Relaxed structures: amorphous Si75Y25 oxynitride with 75% N

A learned potential made each cell by melting and quenching, and DFT then relaxed it at 0 K.

A cell of the glass, with its volume free (N42O14Si31Y10), relaxed in r2SCAN+rVV10:
97
Lattice="10.6007 0 0 0 10.6007 0 0 0 10.6007" pbc="T T T"
Si 5.855 5.355 0.002
Y 1.935 6.062 0.254
N 3.074 8.001 0.42
Si 8.623 9.624 0.553
N 4.915 0.877 0.662
Y 9.095 6.618 0.726
Si 5.693 9.864 0.877
N 7.753 2.294 1.169
O 7.103 4.969 1.188
N 4.673 5.963 1.278
N 10.474 3.176 1.36
N 7.238 9.945 1.398
Si 4.058 7.609 1.721
N 9.547 8.782 1.687
N 2.494 1.848 1.829
O 2.531 4.436 1.885
N 0.536 6.754 1.933
Si 4.266 1.75 1.972
Si 6.863 3.482 1.97
O 4.994 8.893 2.033
N 1.671 9.822 2
N 5.118 3.255 2.119
Si 1.416 3.171 2.225
Si 0.539 8.592 2.196
Si 9.091 2.398 2.293
Si 4.157 4.673 2.349
Si 2.344 0.391 2.973
O 3.27 7.315 3.119
N 9.592 1.061 3.207
N 4.041 0.705 3.316
N 7.851 3.275 3.387
Y 8.072 9.79 3.535
Si 0.264 6.533 3.625
N 0.872 3.143 3.788
O 0.355 8.216 3.88
N 4.202 5.001 4.04
Si 0.219 1.643 4.204
N 6.597 0.734 4.307
N 9.53 5.787 4.335
O 1.579 5.903 4.425
Si 3.203 6.363 4.441
N 1.586 0.594 4.502
Si 5.01 1.059 4.608
Si 7.204 2.302 4.673
O 5.514 2.813 4.856
Si 8.027 6.268 4.889
N 7.628 7.883 5.013
Si 5.304 4.431 5.271
N 6.804 5.257 5.489
O 10.269 1.925 5.735
Y 0.475 4.208 5.725
Y 0.306 9.229 5.82
N 8.728 10.198 5.804
N 3.676 6.928 5.909
O 4.091 0.724 5.95
Si 2.365 1.119 6.041
N 7.792 2.347 6.258
O 2.319 2.715 6.339
Si 8.971 1.137 6.451
Si 8.06 8.722 6.489
O 4.84 4.411 6.834
N 1.541 0.149 7.065
Y 5.546 6.687 7.073
N 9.401 8.019 7.22
N 1.548 8.063 7.204
N 1.623 5.375 7.313
Si 2.597 6.789 7.252
O 9.677 4.639 7.583
N 6.701 8.675 7.605
Y 5.207 0.048 7.981
O 9.434 0.963 7.971
Y 7.606 3.77 7.965
Si 1.849 9.45 8.046
Y 3.166 3.688 8.204
Si 0.331 5.295 8.46
N 3.713 6.748 8.625
Si 9.959 8.12 8.791
N 3.363 9.556 8.765
N 3.956 1.71 8.904
Si 10.349 0.45 9.219
N 6.748 1.66 9.156
Si 6.911 8.08 9.243
N 0.448 9.483 9.174
N 6.647 6.355 9.434
N 10.536 6.639 9.491
O 9.072 3.023 9.645
N 1.068 4.262 9.637
Si 3.925 8.177 9.574
N 0.86 1.583 9.733
Si 5.257 2.203 9.841
N 5.323 3.916 9.887
N 8.491 8.405 9.879
N 5.559 8.901 9.997
Si 8.068 1.737 10.21
Si 0.105 3.003 10.223
N 9.127 0.44 10.41
Y 2.523 0.35 10.465

A cell of the glass, with its volume free (N43O14Si31Y11), relaxed in r2SCAN+rVV10:
99
Lattice="10.6636 0 0 0 10.6636 0 0 0 10.6636" pbc="T T T"
O 7.71 9.434 0.029
N 8.402 6.23 0.061
N 1.554 0.683 0.27
Si 3.144 1.306 0.303
N 5.656 7.086 0.347
Si 4.646 5.641 0.433
N 3.158 2.973 0.475
N 0.212 6.674 0.494
O 6.856 1.672 0.674
Si 1.231 7.925 1.193
N 9.67 1.407 1.331
N 4.168 0.371 1.544
Si 9.453 6.277 1.52
Si 5.641 1.239 1.783
N 3.987 5.083 1.844
Si 8.124 1.611 1.867
Y 7.051 8.485 1.877
N 0.41 9.22 1.893
Si 3.642 3.427 2.042
N 9.985 4.863 2.31
O 4.577 8.659 2.28
N 5.147 2.68 2.505
N 2.062 7.166 2.514
N 8.993 7.565 2.55
N 6.966 0.44 2.696
Y 0.768 0.735 2.719
N 7.803 3.063 2.78
Si 4.003 10.056 2.997
Si 10.03 8.786 3.149
N 2.44 2.964 3.158
Si 9.049 4.002 3.437
Y 4.262 6.573 3.386
O 6.474 7.029 3.435
Si 6.297 3.204 3.619
N 2.424 9.997 3.645
Si 1.962 8.357 3.762
Y 0.732 5.739 3.9
N 9.668 10.284 3.91
O 5.917 4.713 4.163
O 10.023 2.926 4.26
N 4.912 10.455 4.342
Si 6.447 0.444 4.379
Si 7.076 5.925 4.429
N 0.392 8.004 4.419
N 8.503 5.077 4.664
Si 2.673 3.389 4.764
N 2.722 5.131 4.879
N 6.358 2.114 4.954
N 3.068 7.835 5.001
N 7.395 10.282 5.541
Si 9.124 10.284 5.492
N 1.428 2.469 5.649
Si 10.426 2.528 5.804
O 6.752 6.483 5.932
Y 3.265 9.992 5.877
N 3.787 2.83 6.04
Si 2.861 6.463 5.997
Si 0.324 8.15 6.138
Si 5.366 2.297 6.345
O 9.504 8.862 6.315
N 9.646 1.084 6.416
N 1.062 6.534 6.569
O 1.326 9.224 6.812
N 10.178 3.826 6.942
Y 7.804 4.595 7.016
N 4.226 6.474 7.022
Si 6.61 10.134 7.045
Si 2.366 2.563 7.084
N 5.272 0.643 7.17
Si 5.824 7.035 7.195
O 5.947 8.67 7.271
Si 0.693 5.075 7.425
N 5.998 3.343 7.508
N 2.481 1.053 7.81
N 2.073 4.128 7.896
Si 9.039 1.118 8.046
Y 4.306 4.661 8.258
N 7.758 10.582 8.259
Si 3.936 0.426 8.354
N 6.709 6.219 8.398
O 3.588 9.481 8.459
N 8.505 2.685 8.561
Si 9.911 3.614 8.781
N 10.222 5.397 8.768
Y 1.233 9.72 9.004
N 9.808 8.346 9.131
Y 6.434 1.953 9.209
N 9.931 0.368 9.356
Si 8.764 9.644 9.488
Si 9.799 6.787 9.767
N 4.447 0.899 9.851
N 0.221 2.968 9.942
O 3.447 5.748 9.986
Si 6.803 6.141 10.08
O 5.873 4.688 10.361
Si 0.004 1.415 10.6
Y 1.609 4.584 10.642
O 2.221 8.441 10.636
Y 4.298 8.993 10.602

A cell of the glass, with its volume free (N42O14Si31Y10), relaxed in r2SCAN+rVV10:
97
Lattice="10.6034 0 0 0 10.6034 0 0 0 10.6034" pbc="T T T"
N 7.859 6.811 0.034
Si 4.297 0.751 0.215
N 2.677 8.571 0.328
N 1.394 3.325 0.579
N 0.004 7.961 0.64
Si 1.64 7.299 0.746
Si 2.168 1.77 0.84
N 4.012 4.672 0.778
Si 7.601 2.158 1.1
N 9.222 2.806 1.147
N 4.914 10.039 1.133
N 3.823 1.986 1.238
O 6.322 3.221 1.301
Si 6.614 9.916 1.295
Si 4.65 3.377 1.664
Si 7.888 6.646 1.703
Si 3.566 9.081 1.731
Si 0.159 2.943 1.927
N 7.35 0.708 1.975
O 4.353 7.628 1.956
N 1.097 1.428 2.118
O 6.967 8.466 2.077
N 6.473 5.964 2.319
Si 10.54 7.599 2.344
N 1.543 6.816 2.406
N 9.349 6.325 2.451
Si 5.728 7.438 2.778
N 2.615 9.727 2.961
N 4.396 3.507 3.314
Si 1.812 0.537 3.436
N 0.062 3.863 3.357
N 10.347 8.706 3.545
Si 7.293 1.085 3.697
Y 2.413 4.946 3.68
O 7.903 2.615 3.803
Si 9.874 5.348 3.8
Y 6.416 4.247 4.138
N 5.702 0.929 4.235
O 0.364 0.519 4.343
N 5.545 7.963 4.3
Si 4.472 2.103 4.395
N 8.338 0.1 4.616
N 2.852 1.465 4.566
O 8.407 5.265 4.636
Y 1.907 8.005 4.592
Si 9.826 9.884 4.564
N 0.347 6.062 4.918
N 3.471 6.168 5.151
Y 9.708 2.333 5.286
Si 4.954 6.899 5.459
Y 6.387 9.666 5.53
O 4.975 3.074 5.663
N 6.176 5.713 5.936
N 7.955 7.893 5.93
Si 7.82 6.223 5.961
Si 2.61 0.691 6.097
N 2.309 9.615 6.074
N 10.149 9.467 6.306
O 0.345 3.819 6.426
Si 0.089 5.454 6.489
O 5.016 8.091 6.668
O 8.231 2.962 6.813
N 1.163 1.117 6.949
O 3.962 1.035 7.015
Si 9.005 8.505 7.014
Si 0.989 9.984 7.127
N 8.947 5.611 7.152
Y 4.825 4.345 7.312
N 0.984 6.19 7.704
N 6.506 10.504 7.716
Si 8.285 4.144 7.914
Si 4.839 0.214 8.104
Si 4.635 7.937 8.233
Y 1.01 2.817 8.306
N 3.965 6.437 8.53
O 6.75 4.493 8.571
Si 2.369 5.843 8.583
N 8.913 8.362 8.666
N 1.044 9.394 8.728
N 3.957 9.431 8.662
N 2.8 4.131 8.81
O 6.081 7.667 9.041
N 9.511 3.934 9.119
Si 6.884 0.536 9.264
N 5.268 1.13 9.512
Y 10.027 6.297 9.461
O 10.438 1.417 9.649
Si 7.523 8.165 9.631
Si 2.489 9.596 9.574
N 7.793 1.78 9.99
Si 9.318 2.538 10.037
Y 10.032 9.866 10.185
N 2.628 0.579 10.271
Y 5.758 5.673 10.301
N 1.729 5.977 10.255
N 7.375 9.743 10.339
Si 2.552 4.457 10.539

A cell of the glass, with its volume free (N42O14Si31Y10), relaxed in r2SCAN+rVV10:
97
Lattice="10.5303 0 0 0 10.5303 0 0 0 10.5303" pbc="T T T"
N 4.811 5.219 0.191
N 3.21 0.232 0.424
Si 6.166 1.422 0.687
Si 3.305 1.991 0.735
N 5.745 10.317 0.822
N 9.48 5.498 0.893
Y 3.335 6.901 0.889
N 0.552 10.476 0.893
N 4.954 2.629 1.125
Y 9.539 8.735 1.117
Si 7.795 5.953 1.273
Si 0.5 5.991 1.424
O 7.611 1.461 1.561
Si 5.288 4.359 1.636
Si 4.257 10.021 1.591
O 2.079 2.153 1.793
N 6.89 4.72 1.985
N 0.953 7.542 2.003
Si 1.031 0.961 2.199
N 7.895 7.296 2.354
N 3.821 8.562 2.364
O 10.162 1.817 2.477
O 1.047 4.972 2.628
O 4.207 0.61 2.814
Si 7.789 0.46 2.872
O 4.288 4.931 2.892
N 8.942 9.748 3.029
Si 7.7 8.549 3.482
N 6.564 9.985 3.536
O 1.454 0.245 3.597
Si 0.929 7.455 3.686
N 9.266 3.96 3.882
Si 9.558 2.332 3.956
Si 0.084 4.92 3.995
Si 5.151 0.247 4.055
O 8.092 1.567 4.059
Y 7.616 5.517 4.058
Si 3.761 8.321 4.074
N 10.206 6.563 4.318
Si 4.464 5.422 4.549
N 4.819 7.098 4.539
O 5.631 1.649 4.721
N 2.197 7.751 4.739
N 2.503 2.502 4.814
Si 1.492 1.217 4.969
N 7.823 8.092 5.125
N 4.317 9.725 5.137
N 5.848 4.758 5.229
N 10.332 1.566 5.301
O 0.694 4.461 5.439
N 3.085 5.216 5.635
Y 8.607 10.396 5.584
Si 2.175 3.725 5.871
N 1.977 0.113 6.3
Si 5.814 1.708 6.313
O 8.125 5.172 6.333
Si 2.409 6.699 6.28
Y 5.869 7.95 6.351
Y 9.485 7.03 6.453
Si 3.67 10.518 6.605
Si 6.554 4.701 6.75
O 4.294 1.511 6.875
N 6.875 0.492 7.014
Y 9.89 3.617 7.132
N 6.556 3.003 7.175
O 3.602 7.395 7.204
N 9.998 9.608 7.263
N 1.612 3.305 7.434
N 1.113 6.782 7.387
Si 0.812 0.037 7.476
N 4.316 9.71 7.939
N 7.822 7.964 8.012
Si 7.365 1.749 8.124
N 5.839 5.505 8.076
O 8.955 1.913 8.185
N 9.31 5.342 8.619
Si 3.617 8.348 8.584
Si 9.066 9.089 8.623
N 1.189 0.776 8.939
Si 1.582 2.63 8.958
Y 4.929 3.449 9.112
Si 8.461 6.735 9.108
Si 0.974 7.202 9.05
Y 6.245 9.66 9.322
N 9.918 7.791 9.434
N 2.081 8.56 9.473
N 6.6 1.804 9.621
Si 5.676 6.24 9.616
N 4.729 7.684 9.679
N 3 2.752 9.812
N 0.17 3.235 9.756
Si 10.27 4.837 9.94
N 8.505 10.038 9.867
Si 1.773 10.226 10.222
N 1.2 5.911 10.302
N 7.256 6.547 10.282
Y 9.418 1.485 10.467

A cell of the glass, with its volume free (N43O14Si31Y11), relaxed in r2SCAN+rVV10:
99
Lattice="10.6139 0 0 0 10.6139 0 0 0 10.6139" pbc="T T T"
Y 6.83 0.365 0.165
Si 6.925 7.628 0.214
Si 3.452 1.356 0.681
Y 8.814 3.253 0.733
N 8.498 7.49 0.786
N 0.817 9.24 0.756
N 5.075 1.46 0.925
N 3.745 5.947 0.89
O 0.175 2.227 1.003
N 2.795 3.017 1.164
Si 9.373 6.092 1.167
Si 4.17 7.573 1.589
Si 3.67 4.419 1.748
N 5.941 7.793 1.709
N 2.316 0.676 1.795
N 0.322 6.601 1.774
Si 1.483 2.169 1.968
Si 1.894 9.662 2.006
N 7.385 2.12 2.061
Si 5.697 2.351 2.238
Y 9.633 8.875 2.194
N 7.498 10.061 2.172
N 5.177 3.986 2.437
N 8.513 5.105 2.374
N 3.227 8.7 2.502
Si 1.205 5.79 2.937
Si 6.597 8.903 2.924
N 9.611 0.455 3.036
Si 8.005 0.887 3.034
N 2.714 4.887 3.107
Y 6.384 5.69 3.376
O 5.059 1.642 3.62
O 0.279 4.602 3.555
N 1.028 9.58 3.62
N 1.194 2.04 3.691
N 4.501 6.946 3.691
O 7.738 7.985 3.812
Si 9.303 4.854 3.868
Si 0.308 0.5 4.015
N 5.454 9.628 3.978
Si 4.122 8.604 4.053
N 1.698 6.773 4.283
Si 3.3 5.965 4.381
N 7.358 1.235 4.694
Y 3.368 2.932 4.659
N 9.219 3.306 4.656
Si 1.563 8.407 4.732
Si 5.685 0.538 4.936
Si 0.189 2.735 4.978
N 9.267 6.135 5.013
O 6.891 4.125 5.317
Si 8.112 7.346 5.357
N 3.134 8.739 5.439
Si 7.848 2.748 5.506
N 10.512 1.04 5.622
N 3.61 5.086 5.772
N 6.592 6.701 5.832
O 4.542 1.396 5.863
N 1.256 3.564 5.955
Y 0.602 5.93 6.233
N 0.8 8.392 6.247
O 6.243 10.181 6.309
N 8.572 8.476 6.543
Y 8.326 0.158 6.592
Si 6.85 5.232 6.619
O 2.16 0.144 6.821
Si 2.29 9.099 6.956
N 8.08 2.392 7.125
Si 0.61 0.671 7.17
Si 10.077 8.506 7.395
Si 3.919 4.943 7.461
Si 1.32 3.35 7.644
Y 6.213 8.401 7.594
N 5.613 4.658 7.684
O 3.02 3.51 7.891
N 8.03 5.391 7.946
Y 4.301 1.276 8.015
N 10.204 10.134 7.967
O 0.305 4.617 8.099
O 4.513 9.637 8.223
N 0.807 1.917 8.268
N 10.337 7.071 8.296
N 3.409 6.09 8.579
N 2.121 8.749 8.576
O 6.37 1.15 8.699
Si 7.601 2.271 8.736
Si 9.592 5.584 8.733
Si 6.703 4.949 9.047
Si 3.401 9.438 9.443
O 8.668 1.441 9.798
N 7.146 3.528 9.792
O 6.839 8.916 9.787
N 3.078 0.477 9.863
N 6.072 6.373 9.864
Si 4.283 6.52 9.923
Y 0.429 0.537 10.055
Y 1.278 7.295 10.126
N 9.644 5.197 10.361
N 3.865 8.149 10.512

A cell of the glass, with its volume free (N42O14Si31Y10), relaxed in r2SCAN+rVV10:
97
Lattice="10.5401 0 0 0 10.5401 0 0 0 10.5401" pbc="T T T"
O 0.231 4.203 0.291
N 6.499 4.387 0.585
Y 7.874 6.353 0.726
Si 5.094 5.37 0.75
Si 6.565 0.473 1.126
N 3.515 4.721 1.104
Y 2.799 7.088 1.131
N 5.716 9.512 1.068
O 10.169 10.033 1.202
Si 8.833 9.162 1.31
Y 3.432 0.095 1.488
N 5.55 6.812 1.471
N 0.527 1.939 1.592
N 5.814 1.769 1.748
O 8.343 2.825 1.726
Si 6.734 3.205 1.773
O 7.872 10.402 2.126
N 8.824 7.798 2.248
Si 5.419 8.27 2.303
Si 0.346 0.425 2.369
Y 2.116 3.482 2.429
Si 9.77 2.655 2.487
O 1.308 7.548 2.674
N 3.801 8.564 2.8
N 1.667 10.192 2.965
O 10.313 4.048 3.05
N 3.663 1.756 3.185
N 6.14 3.588 3.345
N 9.635 1.174 3.515
N 7.79 5.794 3.546
Si 2.211 8.673 3.502
Y 10.396 6.154 3.622
Si 5.322 2.069 3.734
Si 7.856 7.496 3.651
N 6.414 8.338 3.686
Si 8.111 0.414 3.844
O 2.159 5.273 3.772
Si 6.433 5.025 4.114
N 6.586 0.99 4.28
Si 3.06 1.792 4.809
N 1.711 2.854 4.78
O 9.027 7.72 4.879
Si 1.754 4.525 5.157
N 5.291 5.551 5.159
Y 4.722 7.858 5.164
N 2.416 8.28 5.177
N 4.607 2.178 5.443
N 8.245 10.149 5.394
O 2.413 0.474 5.551
N 0.356 5.416 5.685
Y 0.121 1.42 5.812
Si 6.643 0.2 5.867
Si 9.292 8.913 6.024
O 9.394 3.097 6.219
N 0.253 9.631 6.178
Si 1.93 9.576 6.171
N 5.354 9.723 6.289
N 2.748 4.66 6.597
Si 4.511 5.068 6.605
Si 9.86 4.541 6.711
Si 5.219 2.192 7.052
O 8.51 5.408 7.147
N 6.814 1.368 7.198
N 4.301 6.7 7.253
Y 1.948 6.912 7.421
N 5.31 3.832 7.493
N 8.811 8.232 7.559
N 1.47 1.987 7.661
N 2.766 9.335 7.748
Si 4.48 9.895 7.741
Si 1.856 3.652 7.756
N 4.289 1.095 8.095
N 0.335 4.396 8.135
Si 8.425 6.697 8.222
O 9.095 0.227 8.524
Si 5.248 7.007 8.639
Si 7.73 1.172 8.659
Si 2.806 1.656 8.751
Y 6.993 4.229 8.797
N 6.873 6.518 8.864
N 5.333 8.771 8.873
Si 9.425 9.156 8.915
O 8.41 2.562 9.184
N 2.813 3.394 9.182
N 0.471 8.86 9.184
Si 1.94 9.59 9.387
Si 0.264 5.306 9.636
N 9.371 6.185 9.559
N 4.531 5.852 9.717
N 1.839 6.024 9.654
Y 0.113 2.223 9.821
Si 3.115 4.879 9.946
N 6.819 0.499 9.958
N 2.151 0.689 9.974
Si 6.457 9.326 10.003
N 8.179 8.796 10.271
O 2.874 8.871 10.536
